Relaxed surfaces of Nb2O5 (C2/c)

Miller indices refer to the conventional cell with roughly a = 12.7 Å, b = 4.9 Å, c = 5.6 Å, beta = 105.0°. A slab's termination, or an adsorbate's site, needn't be the most stable one. Unless it was free, the lattice is the bulk crystal's, which may come from another functional.

A (111) slab with CO added as an adsorbate (1 C, 12 Nb and 31 O atoms), relaxed in r2SCAN with the first 27 atoms held:
44
Lattice="6.8492 0 0 -0.4383 7.4075 0 0 0 24.1308" pbc="T T F"
O 0.861 3.853 6.128
O 4.782 3.174 6.249
O 1.341 0.461 6.575
O 5.784 6.046 6.672
O 2.791 5.788 6.841
Nb 0.805 5.648 6.901
Nb 1.109 2.201 7.114
O 4.492 0.747 7.523
Nb 4.271 6.38 7.814
Nb 4.566 2.734 7.886
O 2.599 2.668 8.058
O 6.548 2.155 8.327
O 0.663 5.204 8.597
O 4.919 4.495 8.767
O 3.083 6.332 9.513
O 5.67 6.994 9.474
O 4.462 1.824 10.095
Nb 6.171 5.017 10.345
O 1.525 1.241 10.394
Nb 6.46 1.222 10.419
O 6.563 3.284 10.687
O 2.625 3.805 10.944
O 0.814 5.848 11.237
Nb 2.728 5.867 11.212
Nb 3.017 2.072 11.285
O 4.726 5.265 11.536
O 6.105 0.757 12.118
O 3.522 0.095 12.156
O 4.277 2.605 12.862
O 1.675 1.905 12.99
O 2.653 4.947 13.332
O -0.214 4.413 13.638
Nb 4.687 4.347 13.745
Nb 4.894 0.702 13.81
O 4.704 6.33 14.119
Nb 1.292 4.934 14.577
Nb 1.498 1.443 14.68
O 6.354 1.339 14.772
O 3.38 1.02 14.946
O 0.899 6.71 14.945
O 4.438 3.893 15.383
O 1.45 3.189 15.495
C 2.736 5.457 16.544
O 3.268 5.781 17.478

A (111) slab (12 Nb and 30 O atoms), relaxed in HSE06+D4 with the first 27 atoms held:
42
Lattice="6.8492 0 0 -0.4383 7.4075 0 0 0 24.1308" pbc="T T F"
O 0.861 3.853 6.128
O 4.782 3.174 6.249
O 1.341 0.461 6.575
O 5.784 6.046 6.672
O 2.791 5.788 6.841
Nb 0.805 5.648 6.901
Nb 1.109 2.201 7.114
O 4.492 0.747 7.523
Nb 4.271 6.38 7.814
Nb 4.566 2.734 7.886
O 2.599 2.668 8.058
O 6.548 2.155 8.327
O 0.663 5.204 8.597
O 4.919 4.495 8.767
O 3.083 6.332 9.513
O 5.67 6.994 9.474
O 4.462 1.824 10.095
Nb 6.171 5.017 10.345
O 1.525 1.241 10.394
Nb 6.46 1.222 10.419
O 6.563 3.284 10.687
O 2.625 3.805 10.944
O 0.814 5.848 11.237
Nb 2.728 5.867 11.212
Nb 3.017 2.072 11.285
O 4.726 5.265 11.536
O 6.105 0.757 12.118
O 3.519 0.094 12.13
O 4.259 2.586 12.851
O 1.676 1.869 13.005
O 2.636 4.935 13.277
O 6.57 4.424 13.547
Nb 4.611 4.355 13.71
Nb 4.918 0.695 13.79
O 4.679 6.342 14.068
Nb 1.215 4.879 14.467
Nb 1.532 1.433 14.685
O 6.401 1.272 14.751
O 3.385 1.026 14.908
O 0.997 6.595 15.017
O 4.405 3.927 15.334
O 1.471 3.223 15.433

A (111) slab with CO added as an adsorbate (1 C, 12 Nb and 31 O atoms), relaxed in HSE06+D4 with the first 27 atoms held:
44
Lattice="6.8492 0 0 -0.4383 7.4075 0 0 0 24.1308" pbc="T T F"
O 0.861 3.853 6.128
O 4.782 3.174 6.249
O 1.341 0.461 6.575
O 5.784 6.046 6.672
O 2.791 5.788 6.841
Nb 0.805 5.648 6.901
Nb 1.109 2.201 7.114
O 4.492 0.747 7.523
Nb 4.271 6.38 7.814
Nb 4.566 2.734 7.886
O 2.599 2.668 8.058
O 6.548 2.155 8.327
O 0.663 5.204 8.597
O 4.919 4.495 8.767
O 3.083 6.332 9.513
O 5.67 6.994 9.474
O 4.462 1.824 10.095
Nb 6.171 5.017 10.345
O 1.525 1.241 10.394
Nb 6.46 1.222 10.419
O 6.563 3.284 10.687
O 2.625 3.805 10.944
O 0.814 5.848 11.237
Nb 2.728 5.867 11.212
Nb 3.017 2.072 11.285
O 4.726 5.265 11.536
O 6.105 0.757 12.118
O 3.523 0.092 12.13
O 4.268 2.598 12.847
O 1.677 1.884 12.964
O 2.645 4.943 13.307
O -0.231 4.422 13.609
Nb 4.675 4.349 13.708
Nb 4.898 0.692 13.786
O 4.681 6.331 14.082
Nb 1.274 4.925 14.527
Nb 1.501 1.43 14.638
O 6.361 1.305 14.738
O 3.371 1.014 14.898
O 0.912 6.686 14.905
O 4.444 3.905 15.333
O 1.442 3.176 15.423
C 2.713 5.425 16.525
O 3.235 5.744 17.459
